Relaxed structures from a DFT study of an adlayer of EtCp on Ru(10-15)

They can include metastable forms and reference structures, such as a clean host or a free molecule. Learned potentials proposed many of the starting structures, and made any amorphous part.

A slab (C7H9Ru100), relaxed in rev-vdW-DF2 with the first 50 atoms held:
116
Lattice="14.2115 0 0 -6.4626 11.9131 0 0 0 27.5" pbc="T T F"
Ru 7.378 0.919 6
Ru 6.086 3.301 6
Ru 4.793 5.684 6
Ru 3.501 8.067 6
Ru 2.208 10.449 6
Ru 0.273 0.148 6.134
Ru -1.02 2.53 6.134
Ru -2.312 4.913 6.134
Ru -3.605 7.296 6.134
Ru -4.897 9.678 6.134
Ru 4.793 1.058 6.803
Ru 3.501 3.441 6.803
Ru 2.208 5.824 6.803
Ru 0.916 8.206 6.803
Ru -0.377 10.589 6.803
Ru 11.899 0.287 6.937
Ru 10.607 2.67 6.937
Ru 9.314 5.053 6.937
Ru 8.022 7.435 6.937
Ru 6.729 9.818 6.937
Ru 2.208 1.198 7.607
Ru 0.916 3.581 7.607
Ru -0.377 5.963 7.607
Ru -1.669 8.346 7.607
Ru -2.962 10.729 7.607
Ru 9.314 0.427 7.741
Ru 8.022 2.81 7.741
Ru 6.729 5.192 7.741
Ru 5.437 7.575 7.741
Ru 4.144 9.957 7.741
Ru -0.377 1.338 8.41
Ru -1.669 3.72 8.41
Ru -2.962 6.103 8.41
Ru -4.254 8.485 8.41
Ru -5.547 10.868 8.41
Ru 6.729 0.567 8.544
Ru 5.437 2.949 8.544
Ru 4.144 5.332 8.544
Ru 2.852 7.714 8.544
Ru 1.559 10.097 8.544
Ru 11.25 1.477 9.214
Ru 9.957 3.86 9.214
Ru 8.665 6.242 9.214
Ru 7.372 8.625 9.214
Ru 6.08 11.008 9.214
Ru 4.144 0.706 9.348
Ru 2.852 3.089 9.348
Ru 1.559 5.471 9.348
Ru 0.267 7.854 9.348
Ru -1.026 10.237 9.348
Ru 8.671 1.619 10.009
Ru 7.375 4.003 10.005
Ru 6.088 6.39 10.014
Ru 4.798 8.771 10.013
Ru 3.505 11.15 10.013
Ru 1.57 0.854 10.114
Ru 0.276 3.237 10.124
Ru -1.016 5.614 10.121
Ru -2.31 8.001 10.117
Ru -3.599 10.381 10.12
Ru 6.08 1.759 10.798
Ru 4.786 4.14 10.799
Ru 3.496 6.522 10.798
Ru 2.201 8.906 10.798
Ru 0.909 11.29 10.797
Ru 13.175 0.979 10.943
Ru 11.884 3.361 10.946
Ru 10.598 5.747 10.927
Ru 7.998 10.511 10.938
Ru 9.298 8.12 10.955
Ru 0.891 6.651 11.649
Ru -0.401 9.04 11.649
Ru -1.692 11.422 11.648
Ru 10.583 1.117 11.721
Ru 3.477 1.888 11.651
Ru 9.284 3.487 11.708
Ru 2.184 4.267 11.651
Ru 7.997 5.88 11.718
Ru 6.711 8.265 11.74
Ru 5.414 10.646 11.743
Ru 0.872 2.017 12.334
Ru -0.41 4.395 12.334
Ru -1.676 6.814 12.312
Ru -3.005 9.199 12.329
Ru -4.297 11.554 12.33
Ru 7.969 1.242 12.474
Ru 6.675 3.622 12.474
Ru 5.384 6.006 12.473
Ru 4.09 8.389 12.474
Ru 2.797 10.773 12.474
Ru 12.592 2.187 13.117
Ru 11.287 4.622 13.118
Ru 8.705 9.381 13.088
Ru 7.426 11.725 13.091
Ru 5.489 1.433 13.237
Ru 4.193 3.82 13.237
Ru 2.896 6.198 13.235
Ru 10.02 6.971 13.155
Ru 1.608 8.58 13.236
Ru 0.317 10.962 13.236
H 11.252 1.661 14.547
H 8.325 5.196 15.032
C 9.367 5.513 15.037
C 10.495 4.58 15.127
C -2.529 5.413 15.148
C -2.965 6.819 15.165
C 9.816 6.851 15.287
H 9.37 2.783 15.389
H -2.302 7.655 15.382
C 11.451 2.216 15.515
H 12.453 2.686 15.538
H -1.547 5.11 15.514
H 9.208 7.677 15.654
C 10.319 3.216 15.752
H 11.459 1.409 16.262
H 10.197 3.362 16.843

A slab (C7H9Ru100), relaxed in rev-vdW-DF2 with the first 50 atoms held:
116
Lattice="14.2115 0 0 -6.4626 11.9131 0 0 0 27.5" pbc="T T F"
Ru 7.378 0.919 6
Ru 6.086 3.301 6
Ru 4.793 5.684 6
Ru 3.501 8.067 6
Ru 2.208 10.449 6
Ru 0.273 0.148 6.134
Ru -1.02 2.53 6.134
Ru -2.312 4.913 6.134
Ru -3.605 7.296 6.134
Ru -4.897 9.678 6.134
Ru 4.793 1.058 6.803
Ru 3.501 3.441 6.803
Ru 2.208 5.824 6.803
Ru 0.916 8.206 6.803
Ru -0.377 10.589 6.803
Ru 11.899 0.287 6.937
Ru 10.607 2.67 6.937
Ru 9.314 5.053 6.937
Ru 8.022 7.435 6.937
Ru 6.729 9.818 6.937
Ru 2.208 1.198 7.607
Ru 0.916 3.581 7.607
Ru -0.377 5.963 7.607
Ru -1.669 8.346 7.607
Ru -2.962 10.729 7.607
Ru 9.314 0.427 7.741
Ru 8.022 2.81 7.741
Ru 6.729 5.192 7.741
Ru 5.437 7.575 7.741
Ru 4.144 9.957 7.741
Ru -0.377 1.338 8.41
Ru -1.669 3.72 8.41
Ru -2.962 6.103 8.41
Ru -4.254 8.485 8.41
Ru -5.547 10.868 8.41
Ru 6.729 0.567 8.544
Ru 5.437 2.949 8.544
Ru 4.144 5.332 8.544
Ru 2.852 7.714 8.544
Ru 1.559 10.097 8.544
Ru 11.25 1.477 9.214
Ru 9.957 3.86 9.214
Ru 8.665 6.242 9.214
Ru 7.372 8.625 9.214
Ru 6.08 11.008 9.214
Ru 4.144 0.706 9.348
Ru 2.852 3.089 9.348
Ru 1.559 5.471 9.348
Ru 0.267 7.854 9.348
Ru -1.026 10.237 9.348
Ru 8.675 1.623 10.013
Ru 7.384 4.005 10.013
Ru 6.088 6.383 10.008
Ru 4.791 8.768 10.008
Ru 3.499 11.154 10.011
Ru 1.567 0.854 10.117
Ru 0.278 3.233 10.12
Ru -1.012 5.618 10.111
Ru -2.31 8.002 10.122
Ru -3.6 10.378 10.12
Ru 6.077 1.756 10.797
Ru 4.787 4.143 10.797
Ru 3.493 6.524 10.799
Ru 2.2 8.905 10.799
Ru 0.911 11.287 10.797
Ru 11.875 3.363 10.939
Ru 10.587 5.736 10.936
Ru 9.292 8.126 10.945
Ru 8.021 10.515 10.926
Ru 13.174 0.97 10.959
Ru 3.477 1.89 11.65
Ru 2.184 4.274 11.649
Ru 10.588 1.117 11.737
Ru 9.29 3.498 11.749
Ru 8.002 5.884 11.737
Ru 0.893 6.654 11.653
Ru 6.7 8.257 11.714
Ru -0.403 9.032 11.651
Ru 5.414 10.646 11.715
Ru -1.696 11.416 11.652
Ru 0.871 2.047 12.333
Ru -0.421 4.405 12.329
Ru -1.71 6.785 12.328
Ru -2.996 9.155 12.337
Ru -4.254 11.574 12.306
Ru 7.968 1.24 12.473
Ru 6.676 3.623 12.473
Ru 5.384 6.009 12.472
Ru 4.089 8.388 12.474
Ru 2.798 10.771 12.473
Ru 12.577 2.234 13.088
Ru 11.296 4.592 13.089
Ru 10.016 6.941 13.087
Ru 8.677 9.381 13.126
Ru 5.487 1.434 13.238
Ru 4.194 3.814 13.235
Ru 2.904 6.197 13.237
Ru 1.609 8.585 13.238
Ru 0.309 10.964 13.235
Ru 7.417 11.719 13.151
H 1.359 2.309 14.859
H 2.963 0.321 14.97
C 7.606 9.424 15.042
H 5.576 10.417 15.011
C 6.658 10.539 15.002
C -5.296 9.994 15.24
H 7.309 8.397 15.258
C -5.452 11.445 15.334
C 7.36 11.746 15.337
H -4.424 9.481 15.645
C 2.136 0.451 15.698
H 13.377 0.764 15.685
C 1.774 1.925 15.811
H 2.665 2.528 16.042
H 1.024 2.107 16.596
H 2.551 0.091 16.66

A slab (C7H9Ru100), relaxed in rev-vdW-DF2 with the first 50 atoms held:
116
Lattice="14.2115 0 0 -6.4626 11.9131 0 0 0 27.5" pbc="T T F"
Ru 7.378 0.919 6
Ru 6.086 3.301 6
Ru 4.793 5.684 6
Ru 3.501 8.067 6
Ru 2.208 10.449 6
Ru 0.273 0.148 6.134
Ru -1.02 2.53 6.134
Ru -2.312 4.913 6.134
Ru -3.605 7.296 6.134
Ru -4.897 9.678 6.134
Ru 4.793 1.058 6.803
Ru 3.501 3.441 6.803
Ru 2.208 5.824 6.803
Ru 0.916 8.206 6.803
Ru -0.377 10.589 6.803
Ru 11.899 0.287 6.937
Ru 10.607 2.67 6.937
Ru 9.314 5.053 6.937
Ru 8.022 7.435 6.937
Ru 6.729 9.818 6.937
Ru 2.208 1.198 7.607
Ru 0.916 3.581 7.607
Ru -0.377 5.963 7.607
Ru -1.669 8.346 7.607
Ru -2.962 10.729 7.607
Ru 9.314 0.427 7.741
Ru 8.022 2.81 7.741
Ru 6.729 5.192 7.741
Ru 5.437 7.575 7.741
Ru 4.144 9.957 7.741
Ru -0.377 1.338 8.41
Ru -1.669 3.72 8.41
Ru -2.962 6.103 8.41
Ru -4.254 8.485 8.41
Ru -5.547 10.868 8.41
Ru 6.729 0.567 8.544
Ru 5.437 2.949 8.544
Ru 4.144 5.332 8.544
Ru 2.852 7.714 8.544
Ru 1.559 10.097 8.544
Ru 11.25 1.477 9.214
Ru 9.957 3.86 9.214
Ru 8.665 6.242 9.214
Ru 7.372 8.625 9.214
Ru 6.08 11.008 9.214
Ru 4.144 0.706 9.348
Ru 2.852 3.089 9.348
Ru 1.559 5.471 9.348
Ru 0.267 7.854 9.348
Ru -1.026 10.237 9.348
Ru 8.671 1.623 10.011
Ru 7.382 4.006 10.013
Ru 6.09 6.387 10.013
Ru 4.795 8.766 10.01
Ru 3.498 11.15 10.005
Ru 1.57 0.848 10.12
Ru 0.276 3.234 10.118
Ru -1.013 5.614 10.12
Ru -2.305 8 10.112
Ru -3.602 10.385 10.121
Ru 6.079 1.757 10.798
Ru 4.783 4.138 10.799
Ru 3.493 6.524 10.798
Ru 2.201 8.906 10.8
Ru 0.909 11.287 10.8
Ru 13.18 0.981 10.938
Ru 11.878 3.359 10.946
Ru 10.581 5.746 10.937
Ru 9.294 8.119 10.936
Ru 8.001 10.508 10.944
Ru 3.477 1.886 11.649
Ru 2.184 4.272 11.649
Ru 10.581 1.117 11.711
Ru 9.295 3.497 11.738
Ru 7.998 5.88 11.748
Ru 0.889 6.654 11.651
Ru 6.707 8.266 11.737
Ru -0.399 9.036 11.652
Ru 5.411 10.64 11.711
Ru -1.694 11.414 11.652
Ru 0.904 2.036 12.313
Ru -0.424 4.422 12.328
Ru -1.712 6.784 12.329
Ru -3.005 9.167 12.329
Ru -4.286 11.536 12.33
Ru 7.967 1.244 12.473
Ru 6.675 3.623 12.473
Ru 5.382 6.006 12.473
Ru 4.093 8.387 12.472
Ru 2.805 10.773 12.479
Ru 12.604 2.207 13.147
Ru 11.284 4.609 13.085
Ru 10.005 6.971 13.089
Ru 8.722 9.328 13.085
Ru 7.416 11.751 13.141
Ru 5.481 1.432 13.235
Ru 4.192 3.814 13.237
Ru 2.899 6.196 13.236
Ru 1.609 8.577 13.237
Ru 0.312 10.967 13.238
H 3.949 11.31 14.547
C 0.162 0.767 15.114
C -0.457 2.105 15.106
H 9.445 1.629 15.192
C 12.056 0.523 15.3
C 12.337 1.933 15.298
H 0.094 3.017 15.334
C 6.847 11.718 15.261
H 1.202 0.599 15.388
C 4.26 11.807 15.504
H 6.952 10.692 15.616
H 11.645 2.693 15.658
C 9.618 0.845 15.948
H 8.672 0.299 16.073
H 4.373 10.966 16.211
H 9.863 1.333 16.904

A slab (C7H9Ru100), relaxed in rev-vdW-DF2 with the first 50 atoms held:
116
Lattice="14.2115 0 0 -6.4626 11.9131 0 0 0 27.5" pbc="T T F"
Ru 7.378 0.919 6
Ru 6.086 3.301 6
Ru 4.793 5.684 6
Ru 3.501 8.067 6
Ru 2.208 10.449 6
Ru 0.273 0.148 6.134
Ru -1.02 2.53 6.134
Ru -2.312 4.913 6.134
Ru -3.605 7.296 6.134
Ru -4.897 9.678 6.134
Ru 4.793 1.058 6.803
Ru 3.501 3.441 6.803
Ru 2.208 5.824 6.803
Ru 0.916 8.206 6.803
Ru -0.377 10.589 6.803
Ru 11.899 0.287 6.937
Ru 10.607 2.67 6.937
Ru 9.314 5.053 6.937
Ru 8.022 7.435 6.937
Ru 6.729 9.818 6.937
Ru 2.208 1.198 7.607
Ru 0.916 3.581 7.607
Ru -0.377 5.963 7.607
Ru -1.669 8.346 7.607
Ru -2.962 10.729 7.607
Ru 9.314 0.427 7.741
Ru 8.022 2.81 7.741
Ru 6.729 5.192 7.741
Ru 5.437 7.575 7.741
Ru 4.144 9.957 7.741
Ru -0.377 1.338 8.41
Ru -1.669 3.72 8.41
Ru -2.962 6.103 8.41
Ru -4.254 8.485 8.41
Ru -5.547 10.868 8.41
Ru 6.729 0.567 8.544
Ru 5.437 2.949 8.544
Ru 4.144 5.332 8.544
Ru 2.852 7.714 8.544
Ru 1.559 10.097 8.544
Ru 11.25 1.477 9.214
Ru 9.957 3.86 9.214
Ru 8.665 6.242 9.214
Ru 7.372 8.625 9.214
Ru 6.08 11.008 9.214
Ru 4.144 0.706 9.348
Ru 2.852 3.089 9.348
Ru 1.559 5.471 9.348
Ru 0.267 7.854 9.348
Ru -1.026 10.237 9.348
Ru 8.673 1.618 10.009
Ru 7.375 4.002 10.005
Ru 6.086 6.388 10.011
Ru 4.797 8.771 10.013
Ru 3.505 11.153 10.013
Ru 1.573 0.852 10.112
Ru 0.276 3.237 10.121
Ru -1.015 5.613 10.12
Ru -2.309 7.999 10.118
Ru -3.599 10.379 10.12
Ru 6.079 1.758 10.8
Ru 4.787 4.139 10.8
Ru 3.494 6.522 10.798
Ru 2.198 8.904 10.799
Ru 0.908 11.289 10.798
Ru 13.172 0.971 10.936
Ru 11.878 3.36 10.944
Ru 10.595 5.746 10.938
Ru 9.293 8.124 10.946
Ru 7.996 10.512 10.937
Ru 0.892 6.651 11.649
Ru -0.401 9.037 11.649
Ru 10.585 1.119 11.737
Ru 3.478 1.888 11.652
Ru 9.288 3.492 11.711
Ru 2.183 4.266 11.652
Ru 7.996 5.882 11.711
Ru 6.71 8.263 11.738
Ru 5.413 10.646 11.749
Ru -1.696 11.419 11.651
Ru 0.873 2.019 12.329
Ru -0.408 4.388 12.33
Ru -1.681 6.802 12.313
Ru -3.01 9.187 12.328
Ru -4.297 11.549 12.329
Ru 7.97 1.239 12.472
Ru 6.682 3.625 12.479
Ru 5.382 6.009 12.473
Ru 4.09 8.388 12.473
Ru 2.797 10.771 12.473
Ru 12.6 2.18 13.085
Ru 11.293 4.603 13.141
Ru 10.019 6.972 13.147
Ru 8.698 9.374 13.085
Ru 7.42 11.736 13.089
Ru 5.487 1.429 13.237
Ru 4.189 3.819 13.238
Ru 2.896 6.197 13.235
Ru 1.607 8.58 13.237
Ru 0.314 10.961 13.236
H 7.828 4.155 14.539
C -2.426 5.532 15.115
C -3.048 6.869 15.108
H 6.855 6.38 15.194
C 10.725 4.567 15.261
C 9.469 5.282 15.299
C 9.747 6.692 15.298
H -2.499 7.781 15.337
H -1.385 5.367 15.389
C 8.138 4.648 15.499
H 10.832 3.541 15.615
H 9.051 7.451 15.656
C 7.03 5.594 15.947
H 6.086 5.044 16.07
H 8.252 3.804 16.202
H 7.273 6.079 16.905

A slab (C14H18Ru100), relaxed in rev-vdW-DF2 with the first 50 atoms held:
132
Lattice="14.2115 0 0 -6.4626 11.9131 0 0 0 27.5" pbc="T T F"
Ru 7.378 0.919 6
Ru 6.086 3.301 6
Ru 4.793 5.684 6
Ru 3.501 8.067 6
Ru 2.208 10.449 6
Ru 0.273 0.148 6.134
Ru -1.02 2.53 6.134
Ru -2.312 4.913 6.134
Ru -3.605 7.296 6.134
Ru -4.897 9.678 6.134
Ru 4.793 1.058 6.803
Ru 3.501 3.441 6.803
Ru 2.208 5.824 6.803
Ru 0.916 8.206 6.803
Ru -0.377 10.589 6.803
Ru 11.899 0.287 6.937
Ru 10.607 2.67 6.937
Ru 9.314 5.053 6.937
Ru 8.022 7.435 6.937
Ru 6.729 9.818 6.937
Ru 2.208 1.198 7.607
Ru 0.916 3.581 7.607
Ru -0.377 5.963 7.607
Ru -1.669 8.346 7.607
Ru -2.962 10.729 7.607
Ru 9.314 0.427 7.741
Ru 8.022 2.81 7.741
Ru 6.729 5.192 7.741
Ru 5.437 7.575 7.741
Ru 4.144 9.957 7.741
Ru -0.377 1.338 8.41
Ru -1.669 3.72 8.41
Ru -2.962 6.103 8.41
Ru -4.254 8.485 8.41
Ru -5.547 10.868 8.41
Ru 6.729 0.567 8.544
Ru 5.437 2.949 8.544
Ru 4.144 5.332 8.544
Ru 2.852 7.714 8.544
Ru 1.559 10.097 8.544
Ru 11.25 1.477 9.214
Ru 9.957 3.86 9.214
Ru 8.665 6.242 9.214
Ru 7.372 8.625 9.214
Ru 6.08 11.008 9.214
Ru 4.144 0.706 9.348
Ru 2.852 3.089 9.348
Ru 1.559 5.471 9.348
Ru 0.267 7.854 9.348
Ru -1.026 10.237 9.348
Ru 8.669 1.62 10.007
Ru 7.377 4.003 10.006
Ru 6.088 6.389 10.012
Ru 4.795 8.767 10.01
Ru 3.501 11.151 10.01
Ru 1.574 0.847 10.115
Ru 0.273 3.239 10.128
Ru -1.014 5.611 10.131
Ru -2.307 8 10.114
Ru -3.598 10.382 10.127
Ru 6.085 1.759 10.797
Ru 4.788 4.139 10.797
Ru 3.497 6.526 10.795
Ru 2.201 8.906 10.798
Ru 0.91 11.289 10.798
Ru 13.193 0.985 10.926
Ru 10.592 5.749 10.941
Ru 9.296 8.121 10.95
Ru 11.881 3.355 10.967
Ru 7.996 10.513 10.953
Ru 0.892 6.653 11.648
Ru -0.397 9.04 11.649
Ru -1.691 11.419 11.647
Ru 10.582 1.12 11.713
Ru 3.479 1.887 11.651
Ru 9.29 3.489 11.712
Ru 2.182 4.268 11.651
Ru 7.995 5.883 11.713
Ru 6.71 8.265 11.733
Ru 5.411 10.644 11.719
Ru 0.923 2.04 12.302
Ru -0.413 4.405 12.338
Ru -1.68 6.806 12.311
Ru -3.003 9.188 12.324
Ru -4.284 11.533 12.332
Ru 7.972 1.24 12.472
Ru 6.679 3.623 12.48
Ru 5.379 6.009 12.473
Ru 4.09 8.389 12.474
Ru 2.794 10.769 12.476
Ru 12.598 2.15 13.144
Ru 11.274 4.626 13.143
Ru 8.719 9.351 13.088
Ru 7.392 11.737 13.133
Ru 5.483 1.431 13.236
Ru 4.192 3.819 13.238
Ru 2.896 6.195 13.233
Ru 10.016 6.983 13.151
Ru 1.612 8.58 13.238
Ru 0.316 10.967 13.238
H 7.72 4.322 14.567
H 2.056 1.876 14.944
C 11.976 1.117 15.017
C 6.165 11.716 15.006
H 10.899 1.244 15.131
C -2.489 5.55 15.116
H 6.825 6.626 15.08
C -3.041 6.918 15.111
H 5.62 10.775 15.079
H 0.897 4.102 15.234
C 10.603 4.645 15.232
C 14.015 0 15.337
C 12.988 2.094 15.335
C 9.39 5.435 15.285
C 9.749 6.822 15.315
H -2.442 7.804 15.318
H -1.462 5.342 15.419
C 0.036 1.413 15.452
C 8.031 4.864 15.498
H 10.635 3.617 15.595
H -1.388 3.101 15.712
H 9.094 7.621 15.664
H -5.961 11.158 15.699
C 1.351 2.046 15.784
C 6.953 5.871 15.874
H 5.985 5.365 16.001
C 1.287 3.538 16.098
H 2.293 3.928 16.312
H 8.108 4.063 16.256
H 1.792 1.488 16.631
H 7.195 6.392 16.813
H 0.65 3.744 16.971

A slab (C14H18Ru100), relaxed in rev-vdW-DF2 with the first 50 atoms held:
132
Lattice="14.2115 0 0 -6.4626 11.9131 0 0 0 27.5" pbc="T T F"
Ru 7.378 0.919 6
Ru 6.086 3.301 6
Ru 4.793 5.684 6
Ru 3.501 8.067 6
Ru 2.208 10.449 6
Ru 0.273 0.148 6.134
Ru -1.02 2.53 6.134
Ru -2.312 4.913 6.134
Ru -3.605 7.296 6.134
Ru -4.897 9.678 6.134
Ru 4.793 1.058 6.803
Ru 3.501 3.441 6.803
Ru 2.208 5.824 6.803
Ru 0.916 8.206 6.803
Ru -0.377 10.589 6.803
Ru 11.899 0.287 6.937
Ru 10.607 2.67 6.937
Ru 9.314 5.053 6.937
Ru 8.022 7.435 6.937
Ru 6.729 9.818 6.937
Ru 2.208 1.198 7.607
Ru 0.916 3.581 7.607
Ru -0.377 5.963 7.607
Ru -1.669 8.346 7.607
Ru -2.962 10.729 7.607
Ru 9.314 0.427 7.741
Ru 8.022 2.81 7.741
Ru 6.729 5.192 7.741
Ru 5.437 7.575 7.741
Ru 4.144 9.957 7.741
Ru -0.377 1.338 8.41
Ru -1.669 3.72 8.41
Ru -2.962 6.103 8.41
Ru -4.254 8.485 8.41
Ru -5.547 10.868 8.41
Ru 6.729 0.567 8.544
Ru 5.437 2.949 8.544
Ru 4.144 5.332 8.544
Ru 2.852 7.714 8.544
Ru 1.559 10.097 8.544
Ru 11.25 1.477 9.214
Ru 9.957 3.86 9.214
Ru 8.665 6.242 9.214
Ru 7.372 8.625 9.214
Ru 6.08 11.008 9.214
Ru 4.144 0.706 9.348
Ru 2.852 3.089 9.348
Ru 1.559 5.471 9.348
Ru 0.267 7.854 9.348
Ru -1.026 10.237 9.348
Ru 8.674 1.62 10.011
Ru 7.378 4.003 10.006
Ru 6.085 6.385 10.007
Ru 4.793 8.769 10.008
Ru 3.501 11.154 10.012
Ru 1.569 0.855 10.115
Ru 0.279 3.239 10.127
Ru -1.013 5.616 10.116
Ru -2.311 8.003 10.129
Ru -3.598 10.375 10.129
Ru 6.08 1.758 10.797
Ru 4.791 4.143 10.797
Ru 3.496 6.524 10.797
Ru 2.2 8.904 10.799
Ru 0.913 11.289 10.796
Ru 11.878 3.362 10.947
Ru 10.594 5.742 10.942
Ru 8.016 10.519 10.928
Ru 13.176 0.968 10.958
Ru 9.293 8.126 10.959
Ru 3.48 1.892 11.65
Ru 2.187 4.272 11.648
Ru 0.896 6.654 11.649
Ru -0.401 9.036 11.648
Ru 10.586 1.119 11.732
Ru 9.289 3.492 11.714
Ru 7.994 5.888 11.71
Ru 6.701 8.255 11.713
Ru 5.412 10.647 11.719
Ru -1.696 11.418 11.651
Ru 0.871 2.049 12.329
Ru -0.408 4.393 12.326
Ru -1.679 6.8 12.311
Ru -3.001 9.173 12.337
Ru -4.254 11.573 12.305
Ru 7.97 1.235 12.473
Ru 6.682 3.622 12.479
Ru 5.384 6.01 12.472
Ru 4.088 8.386 12.475
Ru 2.796 10.77 12.474
Ru 12.59 2.213 13.088
Ru 11.306 4.598 13.146
Ru 8.661 9.395 13.127
Ru 5.488 1.43 13.238
Ru 4.192 3.818 13.237
Ru 2.902 6.198 13.237
Ru 10.023 6.947 13.153
Ru 1.61 8.585 13.239
Ru 0.309 10.963 13.234
Ru 7.42 11.731 13.152
H 7.927 3.965 14.522
H 1.34 2.348 14.916
H 2.924 0.346 14.981
C 7.538 9.477 15.016
H 5.52 10.496 14.986
C 6.603 10.605 14.982
C -2.388 5.515 15.121
C -3.084 6.815 15.117
H 7.209 8.458 15.227
C -5.357 10.026 15.232
C 10.823 4.49 15.287
C 9.531 5.125 15.312
H 6.85 6.082 15.272
C 9.72 6.551 15.287
C -5.498 11.48 15.336
C 7.32 11.798 15.338
H -1.333 5.408 15.373
H -2.585 7.75 15.372
C 8.234 4.421 15.502
H 10.994 3.469 15.629
C 2.102 0.467 15.715
H 13.349 0.826 15.678
H 8.979 7.255 15.657
H -4.5 9.507 15.667
C 1.754 1.942 15.858
C 7.092 5.296 16.007
H 2.652 2.532 16.097
H 6.182 4.694 16.14
H 8.393 3.548 16.159
H 2.517 0.084 16.668
H 1.011 2.113 16.652
H 7.336 5.773 16.969

A slab (C14H18Ru100), relaxed in rev-vdW-DF2 with the first 50 atoms held:
132
Lattice="14.2115 0 0 -6.4626 11.9131 0 0 0 27.5" pbc="T T F"
Ru 7.378 0.919 6
Ru 6.086 3.301 6
Ru 4.793 5.684 6
Ru 3.501 8.067 6
Ru 2.208 10.449 6
Ru 0.273 0.148 6.134
Ru -1.02 2.53 6.134
Ru -2.312 4.913 6.134
Ru -3.605 7.296 6.134
Ru -4.897 9.678 6.134
Ru 4.793 1.058 6.803
Ru 3.501 3.441 6.803
Ru 2.208 5.824 6.803
Ru 0.916 8.206 6.803
Ru -0.377 10.589 6.803
Ru 11.899 0.287 6.937
Ru 10.607 2.67 6.937
Ru 9.314 5.053 6.937
Ru 8.022 7.435 6.937
Ru 6.729 9.818 6.937
Ru 2.208 1.198 7.607
Ru 0.916 3.581 7.607
Ru -0.377 5.963 7.607
Ru -1.669 8.346 7.607
Ru -2.962 10.729 7.607
Ru 9.314 0.427 7.741
Ru 8.022 2.81 7.741
Ru 6.729 5.192 7.741
Ru 5.437 7.575 7.741
Ru 4.144 9.957 7.741
Ru -0.377 1.338 8.41
Ru -1.669 3.72 8.41
Ru -2.962 6.103 8.41
Ru -4.254 8.485 8.41
Ru -5.547 10.868 8.41
Ru 6.729 0.567 8.544
Ru 5.437 2.949 8.544
Ru 4.144 5.332 8.544
Ru 2.852 7.714 8.544
Ru 1.559 10.097 8.544
Ru 11.25 1.477 9.214
Ru 9.957 3.86 9.214
Ru 8.665 6.242 9.214
Ru 7.372 8.625 9.214
Ru 6.08 11.008 9.214
Ru 4.144 0.706 9.348
Ru 2.852 3.089 9.348
Ru 1.559 5.471 9.348
Ru 0.267 7.854 9.348
Ru -1.026 10.237 9.348
Ru 8.672 1.619 10.011
Ru 7.375 4.005 9.999
Ru 6.088 6.385 10.011
Ru 4.794 8.769 10.016
Ru 3.5 11.15 10.029
Ru 1.575 0.851 10.113
Ru 0.277 3.239 10.121
Ru -1.016 5.612 10.12
Ru -2.317 7.995 10.117
Ru -3.603 10.378 10.12
Ru 6.079 1.76 10.793
Ru 4.788 4.142 10.793
Ru 3.505 6.524 10.789
Ru 2.198 8.896 10.779
Ru 0.908 11.29 10.786
Ru 13.173 0.973 10.932
Ru 11.881 3.363 10.943
Ru 10.596 5.747 10.938
Ru 9.296 8.124 10.944
Ru 7.997 10.514 10.934
Ru 0.887 6.651 11.643
Ru -0.434 9.022 11.611
Ru -1.705 11.417 11.641
Ru 10.592 1.127 11.726
Ru 3.482 1.891 11.656
Ru 9.289 3.493 11.713
Ru 2.185 4.267 11.655
Ru 7.995 5.883 11.714
Ru 6.704 8.264 11.742
Ru 5.424 10.649 11.737
Ru 0.877 2.021 12.328
Ru -0.406 4.389 12.333
Ru -1.684 6.798 12.318
Ru -3.013 9.186 12.33
Ru -4.299 11.547 12.333
Ru 7.969 1.278 12.454
Ru 6.689 3.628 12.475
Ru 5.395 6.009 12.466
Ru 4.122 8.378 12.458
Ru 2.83 10.78 12.557
Ru 12.607 2.179 13.083
Ru 11.295 4.597 13.145
Ru 10.011 6.969 13.148
Ru 8.688 9.375 13.082
Ru 7.417 11.739 13.088
Ru 5.468 1.45 13.223
Ru 4.2 3.816 13.23
Ru 2.895 6.169 13.237
Ru 1.532 8.536 13.245
Ru 0.258 10.967 13.248
H 7.863 4.126 14.578
C 2.752 11.406 14.734
H 9.833 0.386 14.842
C 3.27 10.075 14.769
H 4.334 9.852 14.879
C -2.408 5.557 15.104
C -3.045 6.887 15.097
C 1.317 11.355 15.083
H 6.871 6.346 15.199
C 2.202 9.131 15.174
C 0.981 9.952 15.242
C 10.754 4.582 15.273
C 9.492 5.283 15.319
H 3.131 6.229 15.306
C 9.753 6.695 15.304
H -2.506 7.808 15.318
H -1.362 5.404 15.367
C 8.169 4.634 15.53
H 7.289 0.246 15.636
H 10.881 3.562 15.64
H 4.419 7.468 15.553
H 9.051 7.451 15.657
H 0.093 9.604 15.772
C 7.049 5.571 15.964
C 3.502 7.045 15.986
H 6.11 5.009 16.083
H 8.294 3.803 16.247
C 2.427 8.089 16.255
H 1.468 7.586 16.463
H 7.28 6.068 16.92
H 3.777 6.503 16.904
H 2.693 8.633 17.184
